Relaxed structures from a DFT study of these cases:
- a Si dangling bond (backed by three O) with added SH near the interface of SiO2 on the polar faces of 4H-SiC
- a Si dangling bond (backed by three O) near the interface of SiO2 on the polar faces of 4H-SiC

They can include metastable forms and reference structures, such as a clean host or a free molecule. Learned potentials proposed many of the starting structures, and made any amorphous part.

A periodic cell (C91H8O63SSi120), relaxed in r2SCAN:
283
Lattice="11.0972 0 0 -0.4268 11.089 0 -0.8096 0.6209 25.9901" pbc="T T T"
C 4.057 4.627 0.508
C 4.929 1.628 0.643
C 3.165 7.621 0.621
C 7.955 1.036 0.732
C 0.965 5.297 0.721
C 6.152 6.857 0.693
C 8.271 9.022 0.696
C 10.845 0.108 0.756
C 1.881 2.378 0.754
C 10.008 3.047 0.779
C 7.028 3.886 0.773
C 9.177 6.063 0.812
C 0.178 8.285 0.796
C 5.299 9.811 0.777
C 2.312 10.557 0.752
Si 3.622 2.891 1.232
Si 2.748 5.849 1.165
Si 6.591 2.17 1.344
Si 5.734 5.125 1.292
Si 7.848 7.317 1.347
Si 4.872 8.08 1.327
Si 1.891 8.815 1.337
Si 7.029 10.316 1.265
Si 1.454 0.657 1.373
Si 0.6 3.574 1.377
Si 8.733 4.313 1.386
Si -0.23 6.582 1.43
Si 9.978 9.495 1.37
Si 4.029 11.037 1.357
Si 9.628 1.361 1.489
C 2.747 5.84 3.121
C 6.591 2.148 3.232
C 3.617 2.894 3.159
C 5.725 5.108 3.192
C 7.871 7.316 3.23
C 4.875 8.068 3.212
C 1.902 8.802 3.226
C 7.031 10.308 3.186
C 4.031 11.032 3.236
C 1.465 0.665 3.254
C 9.598 1.385 3.325
C 0.615 3.606 3.256
C 8.732 4.353 3.258
C -0.225 6.569 3.284
C 9.996 9.518 3.253
Si 5.307 3.384 3.84
Si 2.337 4.122 3.817
Si 4.445 6.338 3.82
Si 1.494 7.069 3.847
Si 6.588 8.568 3.833
Si 6.168 0.426 3.857
Si 3.181 1.175 3.853
Si 0.207 1.893 3.916
Si 8.295 2.629 3.886
Si 10.442 4.841 3.887
Si 7.435 5.591 3.852
Si 9.579 7.801 3.884
Si 3.603 9.303 3.861
Si 0.616 10.023 3.875
Si 8.723 10.748 3.893
C 5.311 3.379 5.741
C 2.341 4.124 5.73
C 7.44 5.594 5.744
C 4.452 6.342 5.725
C 1.492 7.072 5.744
C 6.588 8.564 5.733
C 6.168 0.416 5.75
C 3.183 1.171 5.757
C 0.199 1.896 5.791
C 8.295 2.63 5.767
C 10.441 4.848 5.767
C 9.583 7.806 5.767
C 3.606 9.302 5.756
C 0.62 10.028 5.771
C 8.723 10.754 5.775
Si 1.48 0.668 6.402
Si 9.578 1.395 6.385
Si 6.584 2.137 6.377
Si 3.611 2.892 6.385
Si 0.639 3.628 6.38
Si 8.726 4.36 6.372
Si 5.728 5.11 6.36
Si 2.761 5.843 6.381
Si -0.217 6.577 6.37
Si 7.863 7.327 6.362
Si 4.883 8.066 6.37
Si 1.906 8.797 6.388
Si 10.009 9.531 6.397
Si 7.014 10.277 6.394
Si 4.036 11.025 6.389
C 8.731 4.36 8.249
C 5.726 5.114 8.245
C -0.212 6.583 8.247
C 7.862 7.334 8.239
C 1.48 0.673 8.292
C 9.577 1.394 8.258
C 6.581 2.129 8.261
C 3.614 2.888 8.286
C 0.645 3.63 8.259
C 2.76 5.843 8.28
C 4.887 8.066 8.266
C 1.908 8.799 8.279
C 10.011 9.537 8.282
C 7.014 10.282 8.286
C 4.035 11.023 8.287
Si 6.993 3.861 8.841
Si 9.163 6.117 8.83
Si 7.874 0.92 8.918
Si 4.883 1.655 8.942
Si 1.911 2.404 8.928
Si 10.04 3.109 8.853
Si 4.034 4.611 8.922
Si 1.054 5.349 8.914
Si 6.164 6.834 8.892
Si 3.189 7.568 8.92
Si 0.198 8.303 8.903
Si 8.297 9.049 8.906
Si 5.309 9.786 8.924
Si 2.332 10.525 8.917
Si -0.663 11.269 8.91
C 10.052 3.1 10.715
C 6.986 3.854 10.693
C 9.164 6.124 10.68
C 7.879 0.927 10.829
C 1.91 2.414 10.836
C 4.039 4.614 10.831
C 1.054 5.346 10.824
C 6.167 6.834 10.79
C 3.195 7.571 10.828
C 0.195 8.299 10.793
C 8.297 9.05 10.801
C 5.311 9.787 10.83
C 2.328 10.527 10.806
C -0.666 11.279 10.802
C 4.881 1.655 10.872
Si 8.734 4.359 11.111
Si 1.474 0.679 11.416
Si 5.773 5.097 11.4
Si -0.255 6.565 11.404
Si 7.883 7.304 11.397
Si 1.898 8.803 11.425
Si 10.015 9.548 11.401
Si 7.021 10.284 11.448
Si 9.589 1.431 11.458
Si 6.607 2.17 11.456
Si 3.603 2.907 11.511
Si 0.605 3.626 11.464
Si 2.766 5.847 11.466
Si 4.904 8.064 11.473
Si 4.022 11.002 11.483
C 8.741 4.345 12.835
C 1.48 0.682 13.274
C 5.818 5.087 13.283
C -0.28 6.538 13.306
C 7.904 7.277 13.294
C 1.879 8.801 13.299
C 10.019 9.565 13.27
C 7.022 10.286 13.339
C 9.588 1.459 13.437
C 6.623 2.184 13.388
C 0.566 3.63 13.418
C 2.785 5.864 13.376
C 4.924 8.059 13.42
C 4.021 10.984 13.403
C 3.587 2.929 13.482
Si 7.64 5.444 13.811
Si 8.359 2.885 13.892
Si 10.198 4.799 13.863
Si 4.556 6.303 13.941
Si 1.423 7.079 13.911
Si 9.601 7.82 13.852
Si 0.62 10.049 13.893
Si 8.733 10.785 13.936
Si 6.168 0.438 13.967
Si 3.168 1.151 13.972
Si 0.229 1.878 14.002
Si 5.356 3.42 13.981
Si 6.669 8.533 13.981
Si 3.558 9.22 14.039
Si 2.242 4.203 14.065
C 8.723 4.413 15.16
H 1.263 7.157 15.359
O 9.554 7.954 15.482
O 0.673 10.215 15.541
O 6.033 0.471 15.58
O 2.965 1.027 15.605
O 5.545 3.637 15.614
O 4.79 6.164 15.573
O 7.01 8.574 15.614
O 8.747 10.534 15.569
O 0.437 1.663 15.664
O 1.957 4.495 15.679
O 3.32 8.94 15.653
Si 8.513 9.022 16.14
Si 1.538 0.545 16.23
H 8.706 4.451 16.246
Si 5.173 4.913 16.544
Si 6.231 0.776 17.139
H 10.4 1.71 17.079
Si 2.388 5.122 17.125
O 2.474 6.739 17.117
Si 3.091 8.245 17.117
O 7.447 1.827 17.292
O 3.859 4.514 17.391
O 6.223 5.328 17.704
O 8.832 8.971 17.699
O 4.897 1.449 17.783
O 4.567 8.229 17.766
O 6.143 10.431 17.821
O 1.234 11.501 17.83
O 10.006 1.482 17.934
O 2.089 9.094 18.066
Si 8.616 2.145 18.364
O 1.492 4.58 18.365
O 8.776 3.765 18.486
Si 5.624 9.107 18.604
O 8.966 6.474 18.676
Si 8.435 7.992 18.918
Si 1.488 10.319 18.939
O 6.829 8.108 18.988
Si 4.543 2.226 19.167
O 2.974 2.589 19.275
Si 5.907 5.046 19.302
O 5.473 3.501 19.429
Si 8.748 5.063 19.456
Si 1.845 3.662 19.674
O 0.075 10.023 19.654
O 8.145 1.446 19.751
O 4.921 9.639 19.941
O 7.285 5.169 20.136
O 0.488 2.94 20.199
S 4.525 6.379 20.157
O 2.523 10.653 20.161
O 4.94 1.205 20.347
O 9.08 8.563 20.271
O 9.84 4.863 20.622
Si 4.07 10.78 20.67
Si -0.996 9.688 20.814
O 2.358 4.533 20.961
Si 8.642 1.147 21.256
Si -0.544 3.57 21.298
H 4.628 5.712 21.32
O 9.241 10.976 21.292
O 9.467 2.468 21.722
O 1.03 6.653 21.775
O -0.217 9.022 22.072
O 7.328 0.9 22.188
Si 1.59 5.193 22.224
O 4.51 10.638 22.224
O 0.338 4.177 22.539
Si 0.188 7.628 22.758
Si 5.609 11.502 23.062
O 9.948 6.805 23.206
O 2.491 5.467 23.542
O 5.208 1.553 23.823
O 1.14 7.908 24.045
O 8.811 4.464 24.101
O 4.13 3.697 24.229
O 9.754 2.032 24.313
O 5.055 5.992 24.297
O 3.93 8.188 24.264
O 6.67 8.24 24.274
O 2.376 10.116 24.329
O 8.704 10.372 24.329
O 6.157 10.647 24.306
O -0.007 11.243 24.326
O 2.615 1.588 24.365
Si 9.576 5.878 24.47
Si 3.666 5.162 24.62
Si 4.075 2.197 24.748
Si 5.311 7.512 24.815
Si 2.434 8.561 24.762
Si 7.313 9.664 24.832
Si 1.492 11.321 24.899
Si 9.625 11.626 24.882
Si 8.787 3.122 25.042
O 7.434 2.141 25.323
O -0.106 5.662 25.281
O 8.539 6.768 25.354
H 0.991 3.01 25.649
H 6.249 4.495 25.668
H -0.651 8.858 25.691
H 4.457 10.443 25.675

A periodic cell (C91H8O63SSi120, charge +2), relaxed in r2SCAN:
283
Lattice="11.0972 0 0 -0.4268 11.089 0 -0.8096 0.6209 25.9901" pbc="T T T"
C 4.058 4.631 0.487
C 4.931 1.63 0.631
C 3.172 7.625 0.605
C 10.851 0.11 0.743
C 7.962 1.041 0.71
C 1.884 2.383 0.741
C 0.964 5.294 0.696
C 6.161 6.861 0.682
C 8.279 9.026 0.683
C 2.317 10.562 0.737
C 10.01 3.047 0.764
C 7.029 3.886 0.759
C 9.189 6.06 0.783
C 0.187 8.289 0.783
C 5.303 9.815 0.763
Si 2.756 5.859 1.149
Si 3.624 2.899 1.215
Si 7.029 10.323 1.248
Si 6.587 2.174 1.33
Si 5.732 5.131 1.275
Si 7.848 7.331 1.336
Si 4.875 8.087 1.313
Si 1.9 8.824 1.323
Si 4.03 11.044 1.343
Si 1.457 0.662 1.36
Si 0.597 3.575 1.367
Si 8.733 4.312 1.371
Si -0.225 6.598 1.423
Si 9.981 9.504 1.359
Si 9.632 1.364 1.477
C 3.621 2.897 3.148
C 2.75 5.842 3.108
C 1.47 0.669 3.244
C 6.597 2.148 3.219
C 0.619 3.609 3.246
C 8.737 4.356 3.245
C 5.729 5.11 3.179
C 7.88 7.317 3.218
C 4.88 8.071 3.2
C 1.908 8.806 3.215
C 10.004 9.521 3.243
C 7.037 10.311 3.173
C 4.037 11.034 3.226
C 9.604 1.387 3.315
C -0.219 6.571 3.271
Si 6.17 0.429 3.848
Si 3.185 1.18 3.843
Si 5.308 3.388 3.829
Si 2.341 4.127 3.807
Si 7.436 5.594 3.842
Si 4.448 6.342 3.81
Si 1.501 7.077 3.839
Si 6.59 8.574 3.823
Si 0.211 1.896 3.907
Si 8.298 2.633 3.876
Si 10.444 4.844 3.878
Si 9.581 7.809 3.878
Si 3.607 9.309 3.853
Si 0.621 10.029 3.867
Si 8.726 10.753 3.885
C 6.174 0.417 5.743
C 3.188 1.173 5.748
C 5.317 3.381 5.731
C 2.347 4.126 5.723
C 7.445 5.596 5.734
C 4.457 6.343 5.716
C 1.498 7.074 5.735
C 6.594 8.566 5.723
C 3.612 9.304 5.748
C 0.204 1.898 5.784
C 8.3 2.632 5.758
C 10.446 4.85 5.758
C 9.589 7.808 5.759
C 0.626 10.03 5.763
C 8.728 10.755 5.767
Si 1.488 0.668 6.396
Si 9.584 1.396 6.38
Si 6.591 2.137 6.372
Si 3.618 2.891 6.38
Si 0.644 3.628 6.375
Si 8.732 4.361 6.366
Si 5.734 5.109 6.354
Si 2.768 5.842 6.375
Si -0.21 6.577 6.365
Si 7.87 7.326 6.357
Si 4.89 8.066 6.364
Si 1.913 8.798 6.383
Si 10.017 9.532 6.392
Si 7.021 10.278 6.389
Si 4.042 11.025 6.384
C 8.734 4.362 8.244
C 5.73 5.117 8.239
C -0.207 6.586 8.241
C 7.866 7.337 8.232
C 1.484 0.676 8.286
C 9.58 1.396 8.254
C 6.585 2.131 8.256
C 3.618 2.891 8.28
C 0.649 3.633 8.256
C 2.764 5.846 8.274
C 4.891 8.068 8.26
C 1.912 8.801 8.274
C 10.015 9.541 8.276
C 7.018 10.284 8.281
C 4.039 11.026 8.282
Si 6.998 3.86 8.841
Si 9.17 6.118 8.828
Si 7.88 0.92 8.92
Si 4.889 1.655 8.943
Si 1.918 2.404 8.928
Si 10.045 3.11 8.855
Si 4.04 4.611 8.922
Si 1.061 5.35 8.915
Si 6.17 6.834 8.892
Si 3.196 7.568 8.919
Si 0.205 8.303 8.902
Si 8.303 9.049 8.905
Si 5.315 9.786 8.924
Si 2.339 10.525 8.916
Si -0.656 11.27 8.91
C 10.057 3.102 10.717
C 6.986 3.857 10.691
C 9.167 6.128 10.676
C 7.882 0.931 10.828
C 1.914 2.418 10.833
C 4.043 4.617 10.829
C 1.058 5.35 10.823
C 6.17 6.836 10.788
C 3.199 7.574 10.824
C 0.197 8.302 10.789
C 8.299 9.053 10.798
C 5.314 9.79 10.827
C 2.331 10.531 10.802
C -0.663 11.284 10.799
C 4.884 1.658 10.871
Si 8.729 4.37 11.113
Si 1.475 0.686 11.421
Si 5.771 5.104 11.41
Si -0.255 6.571 11.41
Si 7.882 7.311 11.403
Si 1.897 8.809 11.429
Si 10.015 9.553 11.406
Si 9.588 1.436 11.469
Si 6.606 2.176 11.468
Si 3.605 2.913 11.521
Si 0.607 3.633 11.473
Si 2.768 5.855 11.474
Si 4.904 8.069 11.482
Si 7.021 10.29 11.454
Si 4.023 11.007 11.491
C 8.751 4.34 12.836
C 1.485 0.684 13.272
C 5.826 5.087 13.288
C -0.277 6.539 13.307
C 7.91 7.276 13.294
C 1.881 8.802 13.295
C 10.023 9.566 13.269
C 7.027 10.287 13.338
C 9.593 1.459 13.437
C 6.626 2.187 13.397
C 0.573 3.632 13.415
C 2.793 5.866 13.377
C 4.929 8.06 13.421
C 4.024 10.984 13.403
C 3.593 2.93 13.483
Si 7.643 5.447 13.822
Si 8.36 2.889 13.905
Si 10.201 4.803 13.872
Si 1.425 7.084 13.92
Si 9.603 7.825 13.864
Si 0.622 10.054 13.901
Si 8.735 10.788 13.945
Si 6.169 0.439 13.98
Si 3.17 1.154 13.982
Si 0.234 1.882 14.012
Si 5.357 3.427 14.005
Si 4.562 6.307 13.961
Si 6.67 8.538 13.989
Si 3.555 9.222 14.048
Si 2.246 4.207 14.071
C 8.724 4.421 15.164
H 1.259 7.16 15.365
O 9.553 7.96 15.489
O 0.67 10.22 15.541
O 6.038 0.459 15.587
O 2.967 1.025 15.608
O 5.539 3.653 15.633
O 4.802 6.167 15.587
O 7.011 8.577 15.614
O 3.3 8.934 15.647
O 8.748 10.537 15.572
O 0.445 1.669 15.664
O 1.962 4.496 15.674
Si 1.54 0.547 16.243
H 8.706 4.46 16.249
Si 8.511 9.027 16.152
Si 5.17 4.924 16.584
Si 6.236 0.78 17.149
H 10.415 1.738 17.101
Si 2.373 5.125 17.128
O 2.458 6.741 17.114
Si 3.085 8.244 17.123
O 7.456 1.827 17.281
O 3.846 4.534 17.416
O 4.573 8.238 17.731
O 8.811 8.981 17.71
O 4.9 1.464 17.771
O 6.208 5.32 17.756
O 6.142 10.439 17.843
O 1.232 11.5 17.837
O 10.01 1.483 17.941
O 2.087 9.097 18.066
O 1.461 4.556 18.338
Si 8.619 2.154 18.361
O 8.777 3.776 18.466
Si 5.611 9.105 18.596
O 8.962 6.485 18.67
Si 8.425 7.996 18.93
Si 1.478 10.313 18.946
O 6.813 8.102 19.008
Si 4.528 2.212 19.166
O 2.955 2.563 19.255
Si 5.901 5.031 19.367
Si 8.758 5.069 19.444
O 5.427 3.501 19.455
Si 1.827 3.639 19.646
O 0.058 10.016 19.641
O 8.14 1.466 19.749
O 4.891 9.594 19.943
O 7.305 5.171 20.147
O 0.483 2.917 20.195
O 2.506 10.64 20.174
O 4.938 1.175 20.326
O 9.06 8.571 20.285
S 4.559 6.287 20.417
O 9.86 4.867 20.6
H 5.553 7.16 20.64
Si 4.057 10.758 20.666
Si 10.091 9.697 20.811
O 2.362 4.556 20.892
Si 8.644 1.163 21.251
Si -0.537 3.574 21.287
O 9.241 10.991 21.291
O 9.464 2.485 21.727
O 1.047 6.671 21.749
O -0.218 9.035 22.068
O 7.331 0.906 22.187
Si 1.615 5.207 22.176
O 4.515 10.624 22.217
O 0.364 4.192 22.512
Si 0.201 7.637 22.732
Si 5.612 11.497 23.045
O 9.961 6.807 23.184
O 2.501 5.469 23.512
O 5.21 1.538 23.822
O 1.147 7.912 24.031
O 8.814 4.468 24.092
O 4.147 3.698 24.221
O 9.758 2.031 24.303
O 5.075 5.991 24.299
O 3.943 8.192 24.252
O 6.692 8.23 24.268
O 2.392 10.123 24.319
O 8.714 10.367 24.319
O 6.159 10.64 24.296
O -0.001 11.238 24.315
O 2.611 1.6 24.357
Si 9.584 5.88 24.436
Si 3.678 5.167 24.578
Si 4.077 2.199 24.727
Si 2.444 8.564 24.735
Si 5.322 7.512 24.795
Si 7.32 9.664 24.811
Si 1.499 11.325 24.877
Si 9.632 11.623 24.86
Si 8.791 3.122 25.021
O 7.436 2.139 25.313
O -0.105 5.685 25.275
O 8.563 6.775 25.348
H 0.993 3.016 25.635
H 6.25 4.492 25.654
H -0.642 8.861 25.677
H 4.462 10.446 25.66

A periodic cell (C91H8O63SSi120, charge +1, net moment 1 μB), relaxed in r2SCAN:
283
Lattice="11.0972 0 0 -0.4268 11.089 0 -0.8096 0.6209 25.9901" pbc="T T T"
C 4.057 4.627 0.494
C 4.93 1.626 0.638
C 3.169 7.621 0.614
C 7.958 1.037 0.722
C 1.883 2.378 0.748
C 0.965 5.293 0.71
C 6.156 6.858 0.689
C 8.275 9.022 0.69
C 2.315 10.557 0.746
C 10.848 0.107 0.751
C 10.009 3.044 0.772
C 7.029 3.884 0.766
C 9.183 6.059 0.798
C 0.183 8.285 0.791
C 5.301 9.811 0.771
Si 3.623 2.894 1.222
Si 2.753 5.851 1.156
Si 6.589 2.17 1.337
Si 5.732 5.126 1.281
Si 7.848 7.322 1.342
Si 4.874 8.081 1.32
Si 1.896 8.817 1.33
Si 7.029 10.318 1.257
Si 1.456 0.657 1.367
Si 0.599 3.572 1.372
Si 8.733 4.311 1.378
Si -0.227 6.587 1.427
Si 9.979 9.497 1.365
Si 4.029 11.039 1.351
Si 9.63 1.36 1.484
C 2.748 5.839 3.115
C 6.594 2.146 3.226
C 3.619 2.893 3.154
C 5.727 5.107 3.185
C 7.876 7.314 3.225
C 4.877 8.067 3.207
C 1.904 8.802 3.222
C 10 9.517 3.249
C 7.034 10.307 3.181
C 4.034 11.031 3.232
C 1.467 0.665 3.25
C 9.601 1.384 3.321
C 0.617 3.605 3.252
C 8.734 4.352 3.253
C -0.222 6.567 3.278
Si 3.183 1.175 3.849
Si 5.307 3.384 3.835
Si 2.339 4.123 3.813
Si 7.435 5.591 3.847
Si 4.446 6.338 3.815
Si 1.497 7.071 3.844
Si 6.589 8.569 3.828
Si 6.168 0.426 3.853
Si 0.208 1.892 3.913
Si 8.296 2.629 3.882
Si 10.443 4.84 3.884
Si 9.579 7.803 3.882
Si 3.605 9.304 3.858
Si 0.618 10.024 3.872
Si 8.724 10.748 3.89
C 6.17 0.414 5.748
C 5.313 3.378 5.737
C 2.344 4.123 5.728
C 7.442 5.593 5.74
C 4.454 6.34 5.722
C 1.494 7.071 5.741
C 6.59 8.563 5.729
C 3.185 1.17 5.754
C 0.201 1.895 5.788
C 8.297 2.629 5.764
C 10.443 4.847 5.764
C 9.585 7.805 5.764
C 3.608 9.301 5.754
C 0.623 10.027 5.768
C 8.725 10.752 5.773
Si 1.483 0.666 6.4
Si 9.58 1.393 6.384
Si 6.587 2.135 6.376
Si 3.614 2.889 6.384
Si 0.641 3.626 6.379
Si 8.728 4.358 6.37
Si 5.731 5.107 6.359
Si 2.764 5.84 6.38
Si -0.214 6.575 6.369
Si 7.866 7.324 6.361
Si 4.886 8.063 6.369
Si 1.909 8.795 6.387
Si 10.013 9.529 6.396
Si 7.017 10.275 6.393
Si 4.038 11.023 6.388
C 8.731 4.359 8.248
C 5.727 5.113 8.244
C -0.211 6.583 8.246
C 7.863 7.334 8.237
C 1.48 0.672 8.29
C 9.577 1.393 8.258
C 6.582 2.129 8.26
C 3.615 2.888 8.285
C 0.646 3.63 8.259
C 2.761 5.843 8.279
C 4.888 8.065 8.265
C 1.909 8.798 8.278
C 10.012 9.537 8.28
C 7.015 10.281 8.286
C 4.036 11.023 8.286
Si 6.994 3.859 8.844
Si 9.165 6.115 8.832
Si 7.876 0.919 8.922
Si 4.885 1.653 8.945
Si 1.913 2.402 8.931
Si 10.041 3.108 8.856
Si 4.036 4.609 8.925
Si 1.057 5.347 8.917
Si 6.166 6.831 8.895
Si 3.192 7.566 8.922
Si 0.201 8.301 8.904
Si 8.299 9.047 8.908
Si 5.311 9.784 8.927
Si 2.334 10.523 8.919
Si -0.661 11.267 8.912
C 10.053 3.099 10.718
C 6.984 3.853 10.695
C 9.163 6.124 10.68
C 7.878 0.927 10.832
C 1.911 2.414 10.836
C 4.04 4.613 10.833
C 1.055 5.347 10.826
C 6.167 6.833 10.793
C 3.195 7.571 10.828
C 0.194 8.299 10.792
C 8.296 9.049 10.801
C 5.31 9.786 10.831
C 2.328 10.527 10.805
C -0.666 11.28 10.802
C 4.881 1.655 10.874
Si 8.73 4.363 11.115
Si 1.473 0.681 11.421
Si 5.77 5.099 11.411
Si -0.257 6.566 11.41
Si 7.881 7.305 11.403
Si 1.895 8.804 11.428
Si 10.013 9.549 11.406
Si 9.587 1.432 11.466
Si 6.605 2.172 11.468
Si 3.603 2.908 11.52
Si 0.605 3.628 11.471
Si 2.766 5.85 11.474
Si 4.902 8.064 11.481
Si 7.019 10.285 11.454
Si 4.021 11.003 11.49
C 8.744 4.341 12.838
C 1.481 0.682 13.275
C 5.82 5.086 13.292
C -0.281 6.537 13.309
C 7.905 7.275 13.297
C 1.877 8.799 13.297
C 10.019 9.564 13.271
C 7.022 10.286 13.341
C 9.588 1.458 13.439
C 6.621 2.185 13.399
C 0.568 3.629 13.418
C 2.788 5.864 13.379
C 4.924 8.057 13.424
C 4.02 10.983 13.406
C 3.589 2.928 13.486
Si 7.64 5.444 13.821
Si 8.358 2.886 13.902
Si 10.198 4.799 13.87
Si 1.422 7.08 13.917
Si 9.6 7.821 13.861
Si 0.619 10.05 13.898
Si 8.732 10.785 13.942
Si 6.167 0.436 13.977
Si 3.167 1.151 13.98
Si 0.23 1.878 14.009
Si 5.354 3.424 14.003
Si 4.558 6.303 13.96
Si 6.667 8.534 13.987
Si 3.553 9.219 14.044
Si 2.243 4.202 14.067
C 8.723 4.416 15.165
H 1.257 7.157 15.363
O 9.551 7.957 15.489
O 0.667 10.215 15.542
O 6.036 0.456 15.588
O 2.963 1.022 15.609
O 5.534 3.648 15.634
O 4.795 6.164 15.589
O 7.007 8.575 15.616
O 3.297 8.934 15.648
O 8.745 10.535 15.572
O 0.439 1.664 15.665
O 1.962 4.492 15.675
Si 8.508 9.025 16.147
Si 1.536 0.543 16.239
H 8.706 4.454 16.25
Si 5.168 4.921 16.583
Si 6.232 0.778 17.147
H 10.403 1.72 17.088
Si 2.373 5.122 17.125
O 2.457 6.738 17.117
Si 3.083 8.242 17.12
O 7.45 1.827 17.287
O 3.845 4.531 17.42
O 4.571 8.241 17.731
O 8.809 8.977 17.708
O 4.895 1.458 17.773
O 6.205 5.317 17.758
O 6.141 10.439 17.846
O 1.228 11.495 17.835
O 10.006 1.478 17.936
O 2.086 9.091 18.069
O 1.46 4.555 18.338
Si 8.617 2.149 18.362
O 8.777 3.77 18.471
Si 5.609 9.104 18.596
O 8.959 6.481 18.672
Si 8.423 7.993 18.927
Si 1.477 10.31 18.945
O 6.812 8.101 19.009
Si 4.525 2.211 19.165
O 2.951 2.56 19.256
Si 5.891 5.033 19.371
Si 8.753 5.064 19.447
O 5.425 3.499 19.454
Si 1.824 3.639 19.645
O 0.059 10.012 19.646
O 8.143 1.46 19.752
O 4.892 9.595 19.945
O 7.3 5.167 20.147
O 0.479 2.917 20.192
O 2.506 10.639 20.173
O 4.934 1.175 20.328
O 9.06 8.567 20.282
S 4.555 6.282 20.422
O 9.854 4.863 20.604
H 5.548 7.156 20.64
Si 4.057 10.757 20.668
Si 10.091 9.69 20.815
O 2.357 4.553 20.894
Si 8.644 1.157 21.255
Si -0.539 3.572 21.289
O 9.24 10.984 21.293
O 9.465 2.479 21.728
O 1.043 6.665 21.755
O -0.221 9.025 22.071
O 7.329 0.902 22.187
Si 1.615 5.202 22.182
O 4.515 10.624 22.219
O 0.365 4.184 22.512
Si 0.198 7.628 22.743
Si 5.61 11.496 23.053
O 9.959 6.8 23.194
O 2.501 5.462 23.516
O 5.206 1.538 23.822
O 1.146 7.906 24.036
O 8.817 4.463 24.097
O 4.142 3.693 24.226
O 9.757 2.029 24.309
O 5.07 5.988 24.304
O 3.939 8.188 24.259
O 6.683 8.233 24.271
O 2.385 10.117 24.325
O 8.71 10.367 24.325
O 6.159 10.641 24.301
O -0.004 11.237 24.322
O 2.612 1.592 24.363
Si 9.584 5.876 24.454
Si 3.676 5.163 24.59
Si 4.075 2.195 24.738
Si 2.441 8.56 24.748
Si 5.318 7.509 24.806
Si 7.317 9.662 24.822
Si 1.496 11.321 24.889
Si 9.629 11.622 24.872
Si 8.79 3.119 25.032
O 7.435 2.138 25.318
O -0.103 5.67 25.279
O 8.554 6.769 25.351
H 0.991 3.011 25.643
H 6.249 4.49 25.662
H -0.646 8.857 25.685
H 4.459 10.443 25.668
